Relaxed surfaces of Ca3Li3RhPd2 (P-62m)

Miller indices refer to the conventional cell with roughly a = 7.5 Å, c = 3.9 Å. A slab's termination, or an adsorbate's site, needn't be the most stable one. Unless it was free, the lattice is the bulk crystal's, which may come from another functional.

A (0001) slab (9 Ca, 9 Li, 6 Pd and 3 Rh atoms), relaxed in r2SCAN+rVV10 with the first 9 atoms held:
27
Lattice="7.1201 0 0 -3.56 6.1662 0 0 0 25.2947" pbc="T T F"
Li 1.667 0 11.62
Li -0.833 1.443 11.62
Pd 3.56 2.055 11.62
Pd 0 4.111 11.62
Li 2.727 4.723 11.62
Rh 0 0 13.675
Ca 4.265 0 13.675
Ca 1.427 2.472 13.675
Ca -2.133 3.694 13.675
Li 1.841 0 7.408
Li -0.921 1.594 7.408
Li 2.639 4.572 7.408
Pd 3.56 2.055 7.693
Pd 0 4.111 7.693
Rh 0 0 9.466
Ca 4.293 0 9.557
Ca 1.414 2.448 9.557
Ca -2.147 3.718 9.557
Li 2.121 0 15.513
Li -1.061 1.837 15.513
Li 2.5 4.329 15.513
Pd 3.56 2.055 15.862
Pd 0 4.111 15.862
Rh 0 0 16.375
Ca 4.717 0 17.661
Ca 1.201 2.081 17.661
Ca -2.359 4.085 17.661
